Relaxed structures: amorphous Fe68Co14B10Ni8

A learned potential made each cell by melting and quenching, and DFT then relaxed it at 0 K.

A cell of the glass, with its volume free (10 B, 14 Co, 68 Fe and 8 Ni atoms), relaxed in r2SCAN:
100
Lattice="10.3698 0 0 0 10.3698 0 0 0 10.3698" pbc="T T T"
Fe 4.57 9.887 0.027
Fe 4.15 2.133 0.107
Ni 2.056 9.554 0.426
B 1.944 1.273 0.502
Fe 1.717 5.122 0.632
Co 7.071 9.384 0.711
Fe 10.304 2.597 0.842
Co 5.844 3.764 0.777
Fe 9.947 9.263 0.85
Fe 8.602 0.976 0.914
Fe 3.356 7.114 1.017
B 6.91 7.226 1.156
Fe 10.208 6.733 1.483
B 1.41 8.01 1.49
Fe 5.393 5.936 1.559
Fe 2.279 2.982 1.68
Fe 7.995 5.492 1.787
Fe 6.029 0.839 1.96
Fe 3.32 0.846 2.071
Fe 7.622 2.931 2.073
Fe 5.379 8.347 2.149
Fe 0.72 0.656 2.289
Fe 10.182 4.452 2.297
Fe 8.354 8.075 2.317
Fe 4.791 2.888 2.608
Fe 3.369 4.857 2.601
Fe 2.885 8.823 2.713
B 0.815 2.628 3.025
Fe 1.738 6.522 3.011
B 4.609 9.986 3.008
Fe 8.679 10.365 2.996
Fe 0.346 8.619 3.223
Co 6.091 4.671 3.399
Co 9.311 2.203 3.534
Fe 6.856 6.867 3.678
Fe 4.237 6.806 3.811
Fe 9.675 6.378 3.913
Fe 6.478 9.698 3.948
Fe 2.758 2.623 4.064
Fe 8.34 4.401 4.136
Co 2.215 0.134 4.239
Ni 4.621 1.154 4.246
Fe 6.672 2.352 4.354
Fe 0.545 4.061 4.475
Fe 8.436 8.467 4.614
Fe 4.366 4.532 4.948
Fe 4.17 9.226 4.943
Co 2.045 8.173 5.086
Fe 10.264 9.951 5.126
Fe 0.709 1.725 5.208
Fe 8.211 0.801 5.278
Fe 2.125 5.785 5.316
B 5.804 6.047 5.361
Ni 8.905 3.033 5.991
Co 6.616 4.194 6.012
Fe 7.997 6.32 5.969
Fe 10.202 7.694 6.042
Fe 6.169 8.088 5.976
Ni 5.888 0.312 6.192
Co 2.352 3.523 6.164
Fe 4.039 7.059 6.239
Co 3.292 1.01 6.31
Co 4.931 2.656 6.28
Fe 10.248 5.267 6.389
B 0.407 3.324 6.597
Fe 8.108 9.386 6.769
Fe 1.52 9.882 6.93
Fe 9.643 0.835 7.344
Fe 3.657 5.031 7.371
Fe 1.712 7.277 7.406
Fe 3.861 9.258 7.5
Ni 1.392 1.875 7.557
Fe 7.378 1.903 7.578
Fe 5.856 5.868 7.553
Fe 8.047 4.606 7.905
B 5.275 7.772 7.894
Fe 7.5 7.538 8.141
Fe 4.952 1.139 8.223
Co 3.444 2.909 8.217
Co 1.499 5.013 8.346
Fe 9.679 6.467 8.265
Fe 9.881 3.128 8.46
Fe 10.276 8.822 8.481
Fe 6.21 9.56 8.451
Fe 5.764 3.543 8.62
Ni 3.542 7.058 8.835
B 2.233 8.85 8.836
Fe 2.732 0.604 8.965
Ni 8.38 10.019 9.181
B 8.777 1.606 9.325
Fe 0.361 0.753 9.583
Co 1.72 3.018 9.705
Fe 6.934 5.604 9.89
Fe 1.133 7.244 9.866
Ni 6.555 1.345 9.958
Co 7.961 3.37 10.011
Fe 4.009 4.859 9.976
Fe 5.553 7.604 9.977
Fe 9.752 4.932 10.146
Fe 8.579 7.474 10.243

A cell of the glass, with its volume free (10 B, 14 Co, 68 Fe and 8 Ni atoms), relaxed in r2SCAN:
100
Lattice="10.3664 0 0 0 10.3664 0 0 0 10.3664" pbc="T T T"
Fe 5.466 9.825 0.062
Fe 5.243 5.76 0.237
B 6.293 7.73 0.405
Ni 4.75 1.774 0.549
Co 1.443 3.984 0.531
Fe 2.86 6.443 0.616
Ni 9.582 8.835 0.706
Fe 7.183 1.564 0.905
Ni 3.21 0.076 0.991
Fe 0.888 1.063 0.985
Fe 9.64 2.668 0.985
Fe 7.662 4.429 0.957
B 2.83 2.043 1.321
Fe 0.543 6.527 1.302
Fe 1.498 8.92 1.254
Fe 3.757 3.961 1.397
Fe 4.496 8.111 1.356
Fe 7.37 8.833 1.786
Ni 8.785 6.556 2.071
Fe 5.953 3.231 2.23
Fe 6.469 6.34 2.168
Fe 8.944 0.554 2.341
Fe 5.736 0.158 2.4
B 8.162 2.817 2.378
Ni 1.58 2.816 2.62
Fe 9.929 4.535 2.554
Fe 1.986 5.21 2.644
Fe 4.153 6.325 2.911
Fe 2.033 7.664 3.078
Fe 3.551 9.469 3.131
Fe 3.925 1.658 3.151
Fe 9.792 8.663 3.174
Fe 1.139 0.219 3.341
B 5.572 4.907 3.441
Fe 7.71 4.497 3.614
Co 5.679 8.143 3.569
Fe 7.177 1.594 3.789
Fe 9.8 2.498 3.801
Fe 3.696 4.038 4.002
Co 0.178 6.579 3.98
Fe 7.814 6.996 4.145
Fe 7.561 9.456 4.264
Co 1.114 4.332 4.619
Fe 2.034 2.25 4.798
Fe 5.963 3.379 4.801
Fe 2.619 6.221 4.936
Fe 5.249 10.213 4.866
Fe 9.316 0.42 5.045
Ni 3.837 8.101 5.106
Fe 1.089 8.855 5.142
Fe 2.917 0.056 5.258
Co 9.337 5.01 5.262
Fe 5.064 5.833 5.309
B 0.973 0.637 5.509
Co 4.223 2.149 5.647
Co 8.179 2.924 5.556
Fe 6.296 7.868 5.896
Fe 9.254 7.917 5.879
Fe 6.456 1.149 6.285
Fe 0.156 2.473 6.329
Fe 7.327 5.479 6.272
Co 0.877 6.307 6.325
B 4.82 3.977 6.36
B 0.442 4.456 6.546
Fe 2.713 4.19 6.562
B 4.271 0.58 6.843
B 4.462 7.365 6.929
Fe 7.881 9.69 7.037
Fe 10.325 0.064 7.245
Co 3.262 9.032 7.239
Fe 2.188 1.336 7.306
Fe 6.62 3.344 7.409
Fe 8.518 1.588 7.513
Fe 1.104 8.299 7.455
Co 9.087 3.976 7.618
Fe 5.562 9.463 7.607
Fe 5.052 5.41 7.771
Fe 9.555 6.288 7.938
Co 7.403 7.364 7.875
Fe 4.394 2.576 8.01
Fe 2.76 6.538 8.047
Co 1.143 4.232 8.334
Co 9.435 8.66 8.582
Fe 3.863 0.362 8.904
Ni 6.436 1.173 8.903
Fe 7.321 5.214 8.883
Fe 0.163 2.222 9.009
Fe 5.211 7.563 9.001
Fe 3.36 4.547 9.315
Fe 1.205 10.112 9.324
Fe 8.113 2.921 9.475
Co 7.378 9.139 9.496
Ni 0.803 7.502 9.627
Fe 3.08 8.54 9.634
Fe 2.524 2.162 9.677
B 1.443 5.632 9.694
Fe 5.744 3.526 9.831
Fe 8.997 0.485 9.862
Fe 9.723 4.852 10.01
Fe 8.204 6.985 10.222

A cell of the glass, with its volume free (10 B, 14 Co, 68 Fe and 8 Ni atoms), relaxed in r2SCAN:
100
Lattice="10.3547 0 0 0 10.3547 0 0 0 10.3547" pbc="T T T"
Fe 3.73 4.527 0.179
Fe 7.021 1.464 0.392
Fe 0.954 7.427 0.354
B 1.036 9.485 0.399
Fe 3.345 9.606 0.372
B 4.904 0.845 0.479
Fe 3.331 7.008 0.5
B 5.046 8.194 0.458
Fe 9.575 0.744 0.716
Ni 3.235 1.953 0.707
Fe 7.874 9.349 0.904
Fe 8.757 3.135 1.049
Fe 6.17 3.876 1.006
Co 9 7.346 1.082
Fe 10.076 5.264 1.214
Fe 6.672 7.286 1.433
Fe 1.471 0.727 1.582
Co 5.737 9.735 1.62
Fe 1.417 3.439 1.941
Ni 4.974 5.73 1.884
Fe 2.171 8.572 2.101
Co 10.003 9.292 2.139
Fe 5.415 1.874 2.295
Fe 7.7 5.035 2.338
Fe 2.314 5.744 2.291
Co 3.832 3.687 2.39
Co 7.818 0.642 2.543
Ni 3.676 0.13 2.579
Fe 4.46 8.009 2.723
Fe 0.474 7.153 2.834
Co 10.211 1.857 2.904
Ni 2.445 1.854 3.389
Fe 7.489 2.726 3.401
Fe 9.975 4.283 3.531
Co 8.819 6.537 3.638
Fe 7.57 8.742 3.593
Fe 1.275 9.996 3.744
Fe 5.607 4.182 3.823
Fe 6.342 6.537 3.776
Co 3.905 5.86 4.044
Fe 5.586 10.161 4.005
Fe 9.383 0.204 4.308
Fe 2.426 3.976 4.294
Fe 2.395 7.799 4.535
Fe 4.57 2.071 4.657
Fe 10.025 8.129 4.839
Co 7.774 4.789 4.927
Fe 1.051 5.807 4.851
Fe 3.338 10.158 4.999
Fe 9.214 2.662 5.109
Fe 1.089 1.695 5.248
Fe 4.956 7.939 5.189
Fe 7.154 0.963 5.453
B 6.619 9.166 5.649
B 8.38 9.344 5.631
B 0.565 3.81 5.712
B 4.384 4.031 5.671
Fe 7.686 7.315 5.743
Co 5.663 5.701 5.953
Fe 6.447 3.324 6.144
Fe 1.06 9.549 6.112
Fe 3.174 5.831 6.232
Fe 9.503 5.675 6.273
Fe 2.588 3.365 6.515
Fe 9.292 0.679 6.65
Co 1.152 7.146 6.821
Fe 5.112 10.156 6.764
Fe 3.264 8.4 6.854
Fe 2.465 0.8 7.132
Fe 4.594 2.167 7.112
Fe 8.623 3.364 7.2
Fe 9.468 8.195 7.256
Fe 6.076 7.874 7.413
Fe 7.581 9.644 7.523
Co 0.549 2.471 7.575
Fe 1.045 4.815 7.623
B 4.532 6.623 7.558
Fe 7.494 5.655 7.74
B 0.475 0.279 7.86
Fe 4.686 4.49 7.903
Fe 6.779 1.447 8.071
Fe 2.765 6.346 8.644
Fe 1.626 8.766 8.658
Fe 2.673 2.947 8.848
Fe 3.941 0.557 8.887
Fe 9.162 1.627 8.932
Co 4.283 8.243 8.912
Fe 9.93 6.524 8.971
Co 7.203 3.582 9.12
Ni 9.57 4.199 9.195
Fe 7.693 7.795 9.327
Fe 9.731 9.38 9.344
B 7.927 0.036 9.47
Fe 1.461 0.745 9.511
Fe 5.104 2.659 9.566
Fe 5.565 6.2 9.626
Fe 5.944 9.744 9.552
Ni 1.483 5.04 10.088
Ni 0.672 2.748 10.278
Ni 7.874 5.49 10.324

A cell of the glass, with its volume free (10 B, 14 Co, 68 Fe and 8 Ni atoms), relaxed in r2SCAN:
100
Lattice="10.3773 0 0 0 10.3773 0 0 0 10.3773" pbc="T T T"
Ni 6.916 6.798 0.157
Fe 7.645 2.249 0.286
Co 4.889 4.939 0.359
Fe 9.886 1.035 0.627
Co 3.633 0.508 0.675
Fe 9.597 3.878 0.823
Fe 1.746 4.67 0.848
Fe 9.672 6.553 0.767
Fe 3.435 6.603 1.043
Co 5.123 2.591 1.274
Fe 5.055 8.458 1.295
Fe 6.784 4.117 1.494
Ni 2.559 8.737 1.523
Co 5.814 0.25 1.597
Co 8.096 0.115 1.684
Fe 0.012 8.861 1.793
Fe 1.646 0.431 1.869
Fe 7.831 8.168 1.94
Fe 3.005 2.527 2.015
Ni 0.622 2.597 2.213
B 6.73 1.944 2.285
Fe 8.12 5.755 2.345
Fe 5.803 6.35 2.312
Fe 1.537 6.548 2.575
Fe 3.923 4.792 2.671
B 3.758 9.924 2.72
Fe 8.511 2.861 2.818
Fe 10.145 4.815 2.871
Fe 9.949 0.696 3.087
Fe 3.791 7.594 3.421
Ni 4.756 1.283 3.465
Fe 5.956 9.177 3.474
Fe 1.843 3.995 3.6
Fe 9.757 7.15 3.63
Fe 6.185 3.42 3.77
Fe 1.516 9.095 3.799
Fe 7.367 0.859 3.956
Fe 2.164 1.191 4.085
Fe 8.695 9.201 4.125
Fe 7.105 7.226 4.233
Fe 10.215 2.864 4.573
Fe 8.067 5.008 4.631
Co 5.173 5.734 4.601
B 1.478 7.046 4.599
Fe 3.958 3.226 4.707
Fe 4.092 9.791 4.829
Fe 2.889 5.501 5.03
Fe 0.216 5.398 5.182
Fe 10.25 0.399 5.331
B 5.056 7.762 5.352
Fe 8.044 2.734 5.487
Fe 5.932 1.658 5.745
Co 1.805 2.794 5.736
Co 2.907 7.933 5.655
Fe 0.468 8.321 5.892
Fe 6.672 9.058 5.882
Fe 8.793 7.11 6.123
Fe 5.984 4.176 6.201
B 8.997 9.164 6.214
Fe 3.728 1.345 6.339
Fe 2.026 10.178 6.303
Fe 8.055 0.54 6.522
Co 6.585 6.469 6.481
Fe 1.573 6.34 6.969
Ni 4.2 6.499 6.983
Fe 9.862 2.018 7.058
Co 8.417 4.535 7.101
Co 4.319 9.115 7.094
Fe 0.672 4.11 7.222
Fe 3.233 4.211 7.264
B 9.929 5.85 7.378
Ni 10.29 9.951 7.719
Fe 5.994 0.165 7.794
Fe 4.949 2.641 7.858
Co 7.99 8.815 7.939
Fe 1.878 2.036 8.017
Fe 2.222 8.428 7.995
Fe 7.324 2.626 8.063
Fe 10.371 7.634 8.367
Fe 5.872 7.845 8.419
Fe 5.759 5.186 8.509
Co 8.252 6.563 8.501
Co 3.502 0.473 8.664
Fe 8.422 0.622 9.039
B 0.177 1.092 8.979
Fe 9.754 2.982 9.12
B 1.706 3.913 9.094
Fe 3.005 5.818 9.112
Ni 0.249 5.355 9.259
Fe 7.83 4.616 9.716
Fe 3.817 8.618 9.673
Fe 5.571 1.263 9.761
Fe 3.637 3.196 9.78
B 5.961 3.384 9.769
Fe 1.347 9.869 9.865
B 4.965 6.832 9.997
Fe 9.128 8.836 10.103
Fe 6.72 9.448 10.102
Fe 1.545 2.112 10.342
Ni 1.356 7.386 10.353
